Relaxed structures from a DFT study of the fcc Rh(111) / Pd3Si-terminated Fe2P-type Pd2Si(0001) junction

They can include metastable forms and reference structures, such as a clean host or a free molecule. Learned potentials proposed many of the starting structures, and made any amorphous part.

The stack (Pd67Rh80Si32), relaxed in r2SCAN under constraints:
179
Lattice="10.9795 0 0 -5.4897 9.5085 0 0 0 36" pbc="T T F"
Rh 0 1.585 6.5
Rh 2.745 1.585 6.5
Rh 5.49 1.585 6.5
Rh 8.235 1.585 6.5
Rh -1.372 3.962 6.5
Rh 1.372 3.962 6.5
Rh 4.117 3.962 6.5
Rh 6.862 3.962 6.5
Rh -2.745 6.339 6.5
Rh 0 6.339 6.5
Rh 2.745 6.339 6.5
Rh 5.49 6.339 6.5
Rh -4.117 8.716 6.5
Rh -1.372 8.716 6.5
Rh 1.372 8.716 6.5
Rh 4.117 8.716 6.5
Rh 1.372 0.792 8.669
Rh 4.117 0.792 8.669
Rh 6.862 0.792 8.669
Rh 9.607 0.792 8.669
Rh 0 3.17 8.669
Rh 2.745 3.17 8.669
Rh 5.49 3.17 8.669
Rh 8.235 3.17 8.669
Rh -1.372 5.547 8.669
Rh 1.372 5.547 8.669
Rh 4.117 5.547 8.669
Rh 6.862 5.547 8.669
Rh -2.745 7.924 8.669
Rh 0 7.924 8.669
Rh 2.745 7.924 8.669
Rh 5.49 7.924 8.669
Rh 2.751 0.005 10.792
Rh 8.243 0.002 10.811
Rh -1.367 2.376 10.817
Rh 1.372 2.382 10.814
Rh 4.106 2.382 10.795
Rh 6.868 2.381 10.816
Rh -2.745 4.762 10.817
Rh 0.001 4.757 10.818
Rh 2.733 4.767 10.822
Rh 5.495 4.763 10.81
Rh -1.369 7.13 10.814
Rh 1.376 7.117 10.822
Rh 4.115 7.132 10.834
Rh 6.856 7.131 10.823
Rh -0.003 9.498 10.795
Rh 5.485 9.506 10.822
Rh 5.48 1.581 12.922
Rh 4.113 3.991 12.932
Rh -4.069 8.747 12.944
Rh 1.394 8.699 12.933
Rh -0.002 1.602 13.008
Rh 2.735 1.566 12.979
Rh 8.234 1.592 12.996
Rh -1.384 3.956 13.001
Rh 1.359 3.971 13.001
Rh 6.867 3.961 12.995
Rh -2.732 6.331 13.009
Rh -0.001 6.324 13.001
Rh 5.494 6.316 13.002
Rh -1.394 8.72 12.979
Rh 4.099 8.733 13.002
Rh 2.733 6.333 13.066
Rh 5.531 7.949 15.022
Rh 6.763 0.728 15.058
Rh 2.801 3.12 15.08
Rh 5.384 3.118 15.058
Rh -0.016 7.999 15.081
Rh 1.363 0.781 15.191
Rh 4.08 0.772 15.193
Rh 9.662 0.778 15.228
Rh -0.022 3.154 15.16
Rh -1.398 5.536 15.16
Rh 4.114 5.546 15.239
Rh 6.876 5.603 15.229
Rh -2.761 7.923 15.188
Rh 2.742 7.924 15.243
Rh 8.227 3.166 15.266
Rh 1.356 5.537 15.312
Si 8.034 1.296 16.862
Si 6.515 3.933 16.863
Si 4.394 7.288 16.871
Si 1.687 3.59 16.971
Si -0.16 6.794 16.969
Pd 5.663 1.684 17.396
Pd -4.42 8.539 17.399
Pd -0.142 1.925 17.585
Pd 4.003 3.85 17.596
Pd -0.17 4.654 17.641
Pd -2.518 6.042 17.588
Pd 1.216 8.67 17.601
Pd 2.575 1.476 17.715
Pd -1.552 8.623 17.701
Pd 2.542 6.22 17.878
Pd 5.823 5.848 18.041
Pd 3.859 9.248 18.036
Pd 8.4 3.262 18.105
Pd 1.871 4.068 19.605
Pd 0.35 6.71 19.607
Pd 7.45 1.048 19.669
Pd 6.007 3.546 19.668
Pd 0.528 0.333 19.778
Pd 4.533 1.028 19.77
Si 4.085 4.982 19.767
Pd 4.457 7.33 19.842
Pd -3.564 7.414 19.78
Si 2.242 8.176 19.773
Si 9.709 1.835 19.867
Si 7.817 5.108 19.875
Si 2.341 1.797 20.047
Si -1.388 8.252 20.028
Pd -1.016 4.167 20.087
Si 5.975 1.862 21.503
Pd 3.831 3.202 21.532
Si 0.537 5.062 21.541
Pd 2.597 6.237 21.533
Pd 0.566 8.842 21.53
Pd 0.573 2.49 21.64
Pd 8.069 3.064 21.642
Pd 5.946 5.655 21.575
Pd -1.665 6.388 21.64
Si 5.937 8.18 21.557
Pd -2.856 9.43 21.647
Pd 3.765 9.462 21.577
Pd 0.444 0.332 23.416
Pd 4.518 1.021 23.365
Pd 7.37 1.004 23.412
Si 9.593 1.852 23.412
Pd 5.933 3.499 23.412
Pd -0.967 4.194 23.363
Pd 1.92 4.194 23.413
Si 7.777 4.998 23.414
Pd 0.484 6.692 23.413
Pd -3.608 7.339 23.416
Pd 4.502 7.352 23.376
Si 2.294 1.845 23.5
Si 4.13 5.023 23.46
Si -1.369 8.188 23.499
Si 2.302 8.192 23.462
Si 5.948 1.846 25.223
Pd 0.458 2.508 25.223
Pd 3.777 3.099 25.223
Pd 8.119 3.099 25.223
Si 0.458 5.015 25.223
Pd 5.948 5.678 25.223
Pd -1.713 6.269 25.223
Pd 2.629 6.269 25.223
Si 5.948 8.185 25.223
Pd 0.458 8.847 25.223
Pd -2.86 9.438 25.223
Pd 3.777 9.438 25.223
Pd 0.458 0.341 27.034
Pd 4.507 1.014 27.034
Pd 7.389 1.014 27.034
Si 2.288 1.846 27.034
Si 9.608 1.846 27.034
Pd 5.948 3.51 27.034
Pd -0.983 4.183 27.034
Pd 1.9 4.183 27.034
Si 4.118 5.015 27.034
Si 7.778 5.015 27.034
Pd 0.458 6.68 27.034
Pd -3.59 7.353 27.034
Pd 4.507 7.353 27.034
Si -1.372 8.185 27.034
Si 2.288 8.185 27.034
Si 5.948 1.846 28.844
Pd 0.458 2.508 28.844
Pd 3.777 3.099 28.844
Pd 8.119 3.099 28.844
Si 0.458 5.015 28.844
Pd 5.948 5.678 28.844
Pd -1.713 6.269 28.844
Pd 2.629 6.269 28.844
Si 5.948 8.185 28.844
Pd 0.458 8.847 28.844
Pd -2.86 9.438 28.844
Pd 3.777 9.438 28.844

The stack (Pd65Rh80Si31), relaxed in r2SCAN under constraints:
176
Lattice="10.9795 0 0 -5.4897 9.5085 0 0 0 36" pbc="T T F"
Rh 0 1.585 6.5
Rh 2.745 1.585 6.5
Rh 5.49 1.585 6.5
Rh 8.235 1.585 6.5
Rh -1.372 3.962 6.5
Rh 1.372 3.962 6.5
Rh 4.117 3.962 6.5
Rh 6.862 3.962 6.5
Rh -2.745 6.339 6.5
Rh 0 6.339 6.5
Rh 2.745 6.339 6.5
Rh 5.49 6.339 6.5
Rh -4.117 8.716 6.5
Rh -1.372 8.716 6.5
Rh 1.372 8.716 6.5
Rh 4.117 8.716 6.5
Rh 1.372 0.792 8.669
Rh 4.117 0.792 8.669
Rh 6.862 0.792 8.669
Rh 9.607 0.792 8.669
Rh 0 3.17 8.669
Rh 2.745 3.17 8.669
Rh 5.49 3.17 8.669
Rh 8.235 3.17 8.669
Rh -1.372 5.547 8.669
Rh 1.372 5.547 8.669
Rh 4.117 5.547 8.669
Rh 6.862 5.547 8.669
Rh -2.745 7.924 8.669
Rh 0 7.924 8.669
Rh 2.745 7.924 8.669
Rh 5.49 7.924 8.669
Rh 8.229 0.004 10.836
Rh -1.375 2.382 10.81
Rh 1.37 2.369 10.804
Rh 4.117 2.377 10.807
Rh 6.854 2.385 10.814
Rh 2.746 4.748 10.808
Rh -0.008 4.751 10.814
Rh 5.498 4.759 10.811
Rh 8.222 4.766 10.82
Rh -4.114 7.136 10.82
Rh -1.371 7.13 10.824
Rh 1.381 7.128 10.828
Rh 4.111 7.133 10.823
Rh -2.74 9.504 10.802
Rh 0.002 9.503 10.82
Rh 5.483 9.496 10.809
Rh 0.02 1.56 12.958
Rh 2.744 1.578 12.959
Rh 5.47 1.583 12.979
Rh 8.223 1.603 12.97
Rh -1.412 3.991 12.976
Rh 1.363 3.962 12.968
Rh 4.142 3.997 12.967
Rh 6.868 3.976 13.024
Rh -2.751 6.341 13.025
Rh 0.006 6.313 12.999
Rh 2.753 6.337 13.026
Rh 5.499 6.344 12.992
Rh -4.114 8.706 12.982
Rh -1.361 8.701 12.987
Rh 1.389 8.701 13.021
Rh 4.095 8.704 13.013
Rh 1.398 0.771 15.12
Rh 4.096 0.763 15.123
Rh 6.856 0.888 15.118
Rh 9.579 0.871 15.102
Rh -0.107 3.126 15.066
Rh 2.831 3.156 15.065
Rh 5.484 3.186 15.145
Rh 4.166 5.52 15.123
Rh -0.04 7.894 15.145
Rh 5.538 7.938 15.132
Rh 8.21 3.208 15.217
Rh 1.388 5.481 15.154
Rh -1.382 5.568 15.243
Rh -2.734 7.95 15.214
Rh 6.845 5.566 15.324
Rh 2.737 7.872 15.389
Si 1.28 3.554 16.813
Si 1.208 8.923 16.906
Si 4.21 8.964 16.908
Si -2.707 6.367 17.112
Pd 2.774 1.703 17.294
Pd -0.027 1.532 17.423
Pd 5.482 1.546 17.378
Pd 3.088 4.732 17.521
Pd 0.817 6.623 17.478
Pd 4.803 6.781 17.453
Pd 8.214 1.544 17.59
Pd -0.883 4.221 17.552
Pd 6.082 4.236 17.616
Pd -4.125 8.622 17.581
Pd -1.276 8.565 17.593
Pd 1.282 3.128 19.319
Pd -1.333 6.29 19.336
Pd 6.886 6.32 19.287
Pd 1.228 9.291 19.309
Pd 4.261 9.315 19.325
Si 6.43 2.224 19.431
Pd 4.188 3.009 19.388
Pd 8.166 3.773 19.433
Si 4.657 5.337 19.409
Pd 2.786 6.862 19.396
Si -1.013 2.264 19.458
Si 0.902 5.421 19.549
Pd 2.75 0.506 19.632
Si -4.57 8.585 19.914
Si -0.925 8.57 19.935
Pd 8.206 1.487 21.147
Si 2.765 8.514 21.15
Pd 0.449 1.169 21.206
Si 2.743 2.299 21.196
Pd -0.581 4.148 21.188
Pd 5.999 4.235 21.204
Pd 2.766 4.723 21.226
Si -2.758 5.379 21.189
Pd 0.633 7.217 21.248
Pd 4.896 7.18 21.222
Pd 5.041 1.101 21.252
Pd -2.757 7.82 21.361
Pd 2.738 0.56 22.998
Pd 8.227 3.7 23.006
Pd 1.315 9.356 23.035
Pd 4.199 9.367 23.012
Si -0.924 2.214 23.112
Si 6.417 2.199 23.123
Pd 4.188 3.042 23.068
Pd 1.311 3.058 23.062
Si 0.937 5.377 23.128
Si 4.573 5.368 23.117
Pd -1.285 6.186 23.063
Pd 6.797 6.19 23.084
Pd 2.761 6.893 23.061
Si -4.575 8.538 23.168
Si -0.912 8.547 23.156
Pd 0.581 0.95 24.871
Pd 4.923 0.95 24.871
Pd 8.241 1.541 24.871
Si 2.752 2.203 24.871
Pd -0.567 4.12 24.871
Pd 6.07 4.12 24.871
Pd 2.752 4.71 24.871
Si -2.738 5.373 24.871
Pd 0.581 7.289 24.871
Pd 4.923 7.289 24.871
Pd -2.738 7.88 24.871
Si 2.752 8.543 24.871
Pd 2.752 0.539 26.682
Si -0.908 2.203 26.682
Si 6.411 2.203 26.682
Pd 1.31 3.036 26.682
Pd 4.193 3.036 26.682
Pd 8.241 3.709 26.682
Si 0.922 5.373 26.682
Si 4.581 5.373 26.682
Pd -1.297 6.205 26.682
Pd 6.8 6.205 26.682
Pd 2.752 6.878 26.682
Si -4.568 8.543 26.682
Si -0.908 8.543 26.682
Pd 1.31 9.375 26.682
Pd 4.193 9.375 26.682
Pd 0.581 0.95 28.492
Pd 4.923 0.95 28.492
Pd 8.241 1.541 28.492
Si 2.752 2.203 28.492
Pd -0.567 4.12 28.492
Pd 6.07 4.12 28.492
Pd 2.752 4.71 28.492
Si -2.738 5.373 28.492
Pd 0.581 7.289 28.492
Pd 4.923 7.289 28.492
Pd -2.738 7.88 28.492
Si 2.752 8.543 28.492

The stack (Pd65Rh80Si31), relaxed in r2SCAN under constraints:
176
Lattice="10.9795 0 0 -5.4897 9.5085 0 0 0 36" pbc="T T F"
Rh 0 1.585 6.5
Rh 2.745 1.585 6.5
Rh 5.49 1.585 6.5
Rh 8.235 1.585 6.5
Rh -1.372 3.962 6.5
Rh 1.372 3.962 6.5
Rh 4.117 3.962 6.5
Rh 6.862 3.962 6.5
Rh -2.745 6.339 6.5
Rh 0 6.339 6.5
Rh 2.745 6.339 6.5
Rh 5.49 6.339 6.5
Rh -4.117 8.716 6.5
Rh -1.372 8.716 6.5
Rh 1.372 8.716 6.5
Rh 4.117 8.716 6.5
Rh 1.372 0.792 8.669
Rh 4.117 0.792 8.669
Rh 6.862 0.792 8.669
Rh 9.607 0.792 8.669
Rh 0 3.17 8.669
Rh 2.745 3.17 8.669
Rh 5.49 3.17 8.669
Rh 8.235 3.17 8.669
Rh -1.372 5.547 8.669
Rh 1.372 5.547 8.669
Rh 4.117 5.547 8.669
Rh 6.862 5.547 8.669
Rh -2.745 7.924 8.669
Rh 0 7.924 8.669
Rh 2.745 7.924 8.669
Rh 5.49 7.924 8.669
Rh 2.752 0 10.821
Rh -1.366 2.375 10.815
Rh 1.371 2.378 10.818
Rh 4.109 2.381 10.826
Rh 6.856 2.369 10.799
Rh -2.729 4.762 10.807
Rh 0.005 4.756 10.827
Rh 2.734 4.764 10.809
Rh 5.477 4.76 10.802
Rh -4.115 7.133 10.818
Rh -1.364 7.128 10.825
Rh 1.376 7.136 10.821
Rh 4.107 7.139 10.812
Rh -5.488 9.504 10.811
Rh 0.001 9.506 10.814
Rh 2.747 9.501 10.811
Rh 6.895 3.97 12.912
Rh 0 1.567 12.973
Rh 2.756 1.589 13.006
Rh 5.486 1.58 12.977
Rh 8.229 1.569 12.96
Rh -1.376 3.974 13.008
Rh 1.368 3.984 12.996
Rh 4.093 3.98 12.981
Rh -2.736 6.326 13.003
Rh -0.011 6.332 13.043
Rh 2.729 6.353 13.016
Rh 5.459 6.356 12.962
Rh -4.11 8.705 12.985
Rh -1.34 8.692 12.995
Rh 1.377 8.708 13.005
Rh 4.103 8.705 12.999
Rh 1.357 0.77 15.111
Rh 6.854 0.778 15.103
Rh 9.607 0.782 15.15
Rh 0.029 3.104 15.119
Rh 8.145 3.104 15.11
Rh 5.473 3.224 15.078
Rh 6.739 5.498 15.076
Rh 4.076 5.57 15.149
Rh -2.733 7.959 15.135
Rh 4.129 0.758 15.174
Rh 2.715 3.223 15.165
Rh 1.39 5.573 15.171
Rh 0.05 7.932 15.187
Rh 5.496 7.951 15.169
Rh 2.725 7.923 15.294
Rh -1.369 5.523 15.384
Si -1.505 3.65 16.91
Si -3.137 6.263 16.887
Si 4.778 2.289 16.979
Si 4.119 8.737 17.067
Pd 2.621 1.581 17.302
Pd 8.172 1.482 17.412
Pd 5.413 6.446 17.426
Pd 5.732 0.213 17.506
Pd -0.091 1.573 17.524
Pd 6.816 3.947 17.532
Pd 0.737 4.258 17.462
Pd -1.298 7.496 17.49
Pd -3.922 8.611 17.53
Pd 3.565 4.354 17.645
Pd 1.519 6.98 17.6
Pd -1.819 3.36 19.309
Pd -3.31 5.969 19.318
Pd 2.253 9.035 19.346
Pd 3.609 0.142 19.412
Pd 5.086 2.61 19.36
Si 5.417 5.008 19.398
Si 1.828 5.093 19.438
Pd -0.405 5.83 19.447
Si 0.031 8.166 19.449
Pd 5.052 9.03 19.374
Pd 3.603 6.569 19.454
Si 7.294 1.853 19.594
Pd 2.135 2.758 19.584
Si -0.027 1.856 19.844
Si -3.708 8.231 19.843
Pd 6.926 3.855 21.143
Pd 5.8 0.538 21.226
Si 3.67 1.835 21.203
Si -1.879 5.048 21.174
Pd 5.749 6.878 21.247
Pd 1.435 7.001 21.248
Pd -1.778 7.523 21.248
Si 3.602 8.202 21.219
Pd 1.473 0.613 21.313
Pd 9.036 1.201 21.261
Pd 0.277 3.831 21.309
Pd 3.773 4.375 21.257
Pd 2.207 2.712 23.049
Pd 5.093 2.671 23.05
Pd -1.898 3.379 23.047
Pd -3.305 5.867 23.043
Pd 3.632 0.196 23.071
Si 1.795 5.045 23.082
Si 5.45 5.025 23.114
Pd -0.432 5.863 23.086
Pd 3.614 6.545 23.071
Si -0.026 8.196 23.12
Pd 2.194 9.031 23.084
Pd 5.066 9.042 23.052
Si -0.037 1.893 23.156
Si 7.285 1.851 23.157
Si -3.693 8.193 23.158
Pd 1.456 0.611 24.887
Pd 5.798 0.611 24.887
Pd 9.116 1.202 24.887
Si 3.627 1.864 24.887
Pd 0.308 3.781 24.887
Pd 6.945 3.781 24.887
Pd 3.627 4.371 24.887
Si -1.863 5.034 24.887
Pd 1.456 6.95 24.887
Pd 5.798 6.95 24.887
Pd -1.863 7.541 24.887
Si 3.627 8.204 24.887
Pd 3.627 0.2 26.697
Si -0.033 1.864 26.697
Si 7.287 1.864 26.697
Pd 2.185 2.697 26.697
Pd 5.068 2.697 26.697
Pd -1.863 3.37 26.697
Si 1.797 5.034 26.697
Si 5.457 5.034 26.697
Pd -3.304 5.866 26.697
Pd -0.422 5.866 26.697
Pd 3.627 6.539 26.697
Si -3.693 8.204 26.697
Si -0.033 8.204 26.697
Pd 2.185 9.036 26.697
Pd 5.068 9.036 26.697
Pd 1.456 0.611 28.508
Pd 5.798 0.611 28.508
Pd 9.116 1.202 28.508
Si 3.627 1.864 28.508
Pd 0.308 3.781 28.508
Pd 6.945 3.781 28.508
Pd 3.627 4.371 28.508
Si -1.863 5.034 28.508
Pd 1.456 6.95 28.508
Pd 5.798 6.95 28.508
Pd -1.863 7.541 28.508
Si 3.627 8.204 28.508

The stack (Pd63Rh80Si30), relaxed in r2SCAN under constraints:
173
Lattice="10.9795 0 0 -5.4897 9.5085 0 0 0 36" pbc="T T F"
Rh 0 1.585 6.5
Rh 2.745 1.585 6.5
Rh 5.49 1.585 6.5
Rh 8.235 1.585 6.5
Rh -1.372 3.962 6.5
Rh 1.372 3.962 6.5
Rh 4.117 3.962 6.5
Rh 6.862 3.962 6.5
Rh -2.745 6.339 6.5
Rh 0 6.339 6.5
Rh 2.745 6.339 6.5
Rh 5.49 6.339 6.5
Rh -4.117 8.716 6.5
Rh -1.372 8.716 6.5
Rh 1.372 8.716 6.5
Rh 4.117 8.716 6.5
Rh 1.372 0.792 8.669
Rh 4.117 0.792 8.669
Rh 6.862 0.792 8.669
Rh 9.607 0.792 8.669
Rh 0 3.17 8.669
Rh 2.745 3.17 8.669
Rh 5.49 3.17 8.669
Rh 8.235 3.17 8.669
Rh -1.372 5.547 8.669
Rh 1.372 5.547 8.669
Rh 4.117 5.547 8.669
Rh 6.862 5.547 8.669
Rh -2.745 7.924 8.669
Rh 0 7.924 8.669
Rh 2.745 7.924 8.669
Rh 5.49 7.924 8.669
Rh 0 -0.001 10.802
Rh -1.359 2.387 10.794
Rh 1.379 2.385 10.821
Rh 4.106 2.384 10.821
Rh 6.855 2.38 10.783
Rh 0.008 4.759 10.821
Rh 5.477 4.759 10.819
Rh 8.231 4.756 10.802
Rh -4.119 7.132 10.827
Rh -1.382 7.127 10.829
Rh 1.372 7.121 10.82
Rh 4.113 7.122 10.818
Rh -2.755 9.505 10.829
Rh -0.017 9.501 10.804
Rh 2.744 9.503 10.783
Rh 2.741 4.753 10.856
Rh 5.48 1.573 12.948
Rh 8.239 1.59 12.905
Rh 6.844 3.959 12.947
Rh 1.358 8.715 12.947
Rh 4.107 8.705 12.947
Rh 0.019 1.599 12.964
Rh 2.744 1.582 13.023
Rh -1.354 3.974 12.965
Rh 4.097 3.973 13.044
Rh -2.746 6.317 13.01
Rh -0.006 6.342 13.022
Rh 2.741 6.32 13.043
Rh 5.48 6.337 13.019
Rh -4.137 8.728 13.011
Rh -1.393 8.706 13.009
Rh 1.384 3.971 13.053
Rh 5.552 3.121 15.043
Rh 2.735 8.003 15.041
Rh 6.913 0.822 15.057
Rh 9.588 0.806 15.073
Rh -0.051 3.142 15.084
Rh 8.235 3.149 15.076
Rh 6.88 5.456 15.142
Rh 5.422 7.987 15.146
Rh 1.331 0.796 15.155
Rh 4.153 0.836 15.153
Rh -1.392 5.511 15.157
Rh -2.912 7.828 15.194
Rh 0.055 7.934 15.151
Rh 2.746 3.145 15.337
Rh 1.352 5.561 15.336
Rh 4.157 5.571 15.342
Si -1.565 8.607 16.826
Si 8.326 1.641 16.976
Si 2.803 4.791 17.149
Pd 6.044 0.318 17.439
Pd 10.674 0.409 17.395
Pd 8.411 4.293 17.398
Pd 6.279 6.786 17.39
Pd 2.802 1.147 17.482
Pd 4.897 3.536 17.457
Pd 0.737 3.596 17.492
Pd -0.349 6.612 17.479
Pd 2.741 7.232 17.455
Si 4.712 8.007 18.844
Si 6.542 4.839 18.891
Pd 8.367 0.02 19.007
Pd 6.941 2.482 19.007
Si 1.013 1.655 19.141
Si 4.692 1.682 19.145
Pd -1.229 2.467 19.057
Si -0.811 4.81 19.13
Pd 4.325 5.677 19.112
Pd -2.622 6.362 19.171
Si 1.054 7.984 19.16
Pd -4.048 8.813 19.174
Pd -1.206 8.816 19.214
Pd 2.856 3.198 19.285
Pd 1.446 5.632 19.289
Pd 6.215 0.425 20.902
Pd 10.505 0.417 20.925
Si 8.355 1.658 20.884
Pd 5.133 3.629 20.914
Pd 8.347 4.143 20.921
Pd 2.955 7.392 20.917
Pd 2.836 0.991 20.978
Pd 0.638 3.541 20.967
Si 2.941 4.871 20.969
Pd -0.477 6.715 20.982
Pd 6.163 6.717 20.958
Si -2.67 7.971 20.956
Pd 8.348 0.003 22.747
Si 1.026 1.66 22.73
Si 4.701 1.664 22.722
Pd 6.917 2.481 22.747
Pd 2.876 3.17 22.736
Si -0.797 4.819 22.729
Si 6.531 4.82 22.724
Pd 1.435 5.665 22.737
Si 1.044 7.998 22.722
Si 4.693 8.007 22.712
Pd -1.173 8.834 22.74
Pd -1.2 2.483 22.761
Pd 4.314 5.665 22.778
Pd -2.63 6.324 22.766
Pd -4.077 8.829 22.762
Pd 6.184 0.404 24.567
Pd 10.526 0.404 24.567
Pd 2.865 0.995 24.567
Si 8.355 1.658 24.567
Pd 0.694 3.574 24.567
Pd 5.036 3.574 24.567
Pd 8.355 4.165 24.567
Si 2.865 4.827 24.567
Pd -0.454 6.743 24.567
Pd 6.184 6.743 24.567
Pd 2.865 7.334 24.567
Si -2.625 7.997 24.567
Si 1.035 1.658 26.377
Si 4.695 1.658 26.377
Pd -1.183 2.49 26.377
Pd 6.913 2.49 26.377
Pd 2.865 3.163 26.377
Si -0.795 4.827 26.377
Si 6.525 4.827 26.377
Pd 1.424 5.66 26.377
Pd 4.306 5.66 26.377
Pd -2.625 6.333 26.377
Si 1.035 7.997 26.377
Si 4.695 7.997 26.377
Pd -4.066 8.829 26.377
Pd -1.183 8.829 26.377
Pd 2.865 9.502 26.377
Pd 6.184 0.404 28.188
Pd 10.526 0.404 28.188
Pd 2.865 0.995 28.188
Si 8.355 1.658 28.188
Pd 0.694 3.574 28.188
Pd 5.036 3.574 28.188
Pd 8.355 4.165 28.188
Si 2.865 4.827 28.188
Pd -0.454 6.743 28.188
Pd 6.184 6.743 28.188
Pd 2.865 7.334 28.188
Si -2.625 7.997 28.188

The stack (Pd63Rh80Si30), relaxed in r2SCAN under constraints:
173
Lattice="10.9795 0 0 -5.4897 9.5085 0 0 0 36" pbc="T T F"
Rh 0 1.585 6.5
Rh 2.745 1.585 6.5
Rh 5.49 1.585 6.5
Rh 8.235 1.585 6.5
Rh -1.372 3.962 6.5
Rh 1.372 3.962 6.5
Rh 4.117 3.962 6.5
Rh 6.862 3.962 6.5
Rh -2.745 6.339 6.5
Rh 0 6.339 6.5
Rh 2.745 6.339 6.5
Rh 5.49 6.339 6.5
Rh -4.117 8.716 6.5
Rh -1.372 8.716 6.5
Rh 1.372 8.716 6.5
Rh 4.117 8.716 6.5
Rh 1.372 0.792 8.669
Rh 4.117 0.792 8.669
Rh 6.862 0.792 8.669
Rh 9.607 0.792 8.669
Rh 0 3.17 8.669
Rh 2.745 3.17 8.669
Rh 5.49 3.17 8.669
Rh 8.235 3.17 8.669
Rh -1.372 5.547 8.669
Rh 1.372 5.547 8.669
Rh 4.117 5.547 8.669
Rh 6.862 5.547 8.669
Rh -2.745 7.924 8.669
Rh 0 7.924 8.669
Rh 2.745 7.924 8.669
Rh 5.49 7.924 8.669
Rh 2.734 0.005 10.793
Rh 5.496 0.005 10.792
Rh 8.241 0.008 10.822
Rh 10.967 0.006 10.821
Rh 1.359 2.382 10.822
Rh 4.116 2.377 10.799
Rh 6.87 2.383 10.821
Rh -0.003 4.744 10.821
Rh 8.233 4.742 10.821
Rh 2.745 4.756 10.827
Rh 5.484 4.757 10.828
Rh -1.375 7.122 10.792
Rh 1.371 7.132 10.798
Rh 4.115 7.128 10.828
Rh 6.86 7.132 10.799
Rh 9.605 2.377 10.859
Rh -1.376 8.717 12.913
Rh 2.732 1.596 12.958
Rh 5.499 1.594 12.955
Rh 1.367 3.961 13.026
Rh 4.113 3.953 13.007
Rh 6.86 3.961 13.024
Rh -2.75 6.325 12.956
Rh 0.001 6.325 12.956
Rh 2.737 6.341 13.007
Rh 5.496 6.345 13.008
Rh -4.134 8.724 12.958
Rh 1.385 8.719 12.956
Rh 4.115 8.718 13.026
Rh -0.02 1.596 13.054
Rh 8.25 1.595 13.053
Rh -1.376 3.942 13.053
Rh 1.436 0.758 15.055
Rh 4.116 0.767 15.08
Rh 6.798 0.754 15.053
Rh 2.77 3.116 15.149
Rh 5.465 3.115 15.143
Rh 4.119 5.546 15.148
Rh -1.373 5.621 15.053
Rh 1.338 5.598 15.144
Rh 6.897 5.595 15.148
Rh -2.724 7.936 15.081
Rh -0.025 7.939 15.077
Rh 2.683 7.928 15.147
Rh 5.547 7.931 15.145
Rh 9.603 0.745 15.354
Rh 0.042 3.193 15.356
Rh 8.193 3.196 15.351
Si -1.378 8.719 16.976
Si 9.6 2.381 17.14
Pd 4.129 1.883 17.416
Pd 1.949 4.319 17.445
Pd 6.248 4.301 17.445
Si 4.103 5.555 17.386
Pd -3.706 7.403 17.416
Pd 0.923 7.37 17.415
Pd 4.12 8.037 17.446
Pd 0.703 1.139 17.459
Pd 7.479 1.203 17.461
Pd -1.359 4.807 17.461
Pd 2.704 0.03 19.017
Pd 5.518 0.02 19.018
Si 2.281 2.364 19.021
Si -3.202 5.565 19.023
Pd -1.388 7.097 19.015
Si 2.261 8.728 19.023
Si 5.932 2.377 19.071
Si 0.442 5.558 19.064
Si -5.035 8.722 19.069
Pd 9.581 0.726 19.205
Pd 0.061 3.197 19.203
Pd 8.167 3.227 19.209
Pd 4.091 3.907 19.242
Pd 2.688 6.388 19.243
Pd 5.538 6.363 19.243
Pd 0.819 1.084 20.928
Pd 7.373 1.122 20.926
Pd 4.118 1.688 20.925
Pd -1.357 4.94 20.926
Pd -3.531 7.497 20.924
Pd 0.749 7.468 20.927
Si -1.382 8.722 20.888
Si 9.599 2.383 20.959
Pd 1.902 4.314 20.999
Pd 6.276 4.259 21.002
Si 4.107 5.552 21.018
Pd 4.137 8.081 21
Si 2.271 2.369 22.717
Si 5.939 2.372 22.737
Si -3.2 5.553 22.715
Si 0.435 5.557 22.737
Si -5.035 8.73 22.737
Si 2.268 8.732 22.715
Pd 2.677 0.043 22.758
Pd 5.54 0.037 22.758
Pd 9.591 0.729 22.76
Pd 0.053 3.206 22.761
Pd 8.166 3.214 22.759
Pd 4.097 3.87 22.773
Pd 2.653 6.401 22.772
Pd 5.568 6.387 22.772
Pd -1.388 7.069 22.759
Pd 0.788 1.13 24.578
Pd 7.425 1.13 24.578
Pd 4.107 1.72 24.578
Si 9.596 2.383 24.578
Pd 1.936 4.299 24.578
Pd 6.278 4.299 24.578
Pd -1.383 4.89 24.578
Si 4.107 5.553 24.578
Pd -3.554 7.469 24.578
Pd 0.788 7.469 24.578
Pd 4.107 8.059 24.578
Si -1.383 8.722 24.578
Pd 2.665 0.046 26.388
Pd 5.548 0.046 26.388
Pd 9.596 0.719 26.388
Si 2.277 2.383 26.388
Si 5.937 2.383 26.388
Pd 0.058 3.215 26.388
Pd 8.155 3.215 26.388
Pd 4.107 3.888 26.388
Si 0.447 5.553 26.388
Si 7.766 5.553 26.388
Pd 2.665 6.385 26.388
Pd 5.548 6.385 26.388
Pd -1.383 7.058 26.388
Si 2.277 8.722 26.388
Si 5.937 8.722 26.388
Pd 0.788 1.13 28.199
Pd 7.425 1.13 28.199
Pd 4.107 1.72 28.199
Si 9.596 2.383 28.199
Pd 1.936 4.299 28.199
Pd 6.278 4.299 28.199
Pd -1.383 4.89 28.199
Si 4.107 5.553 28.199
Pd -3.554 7.469 28.199
Pd 0.788 7.469 28.199
Pd 4.107 8.059 28.199
Si -1.383 8.722 28.199
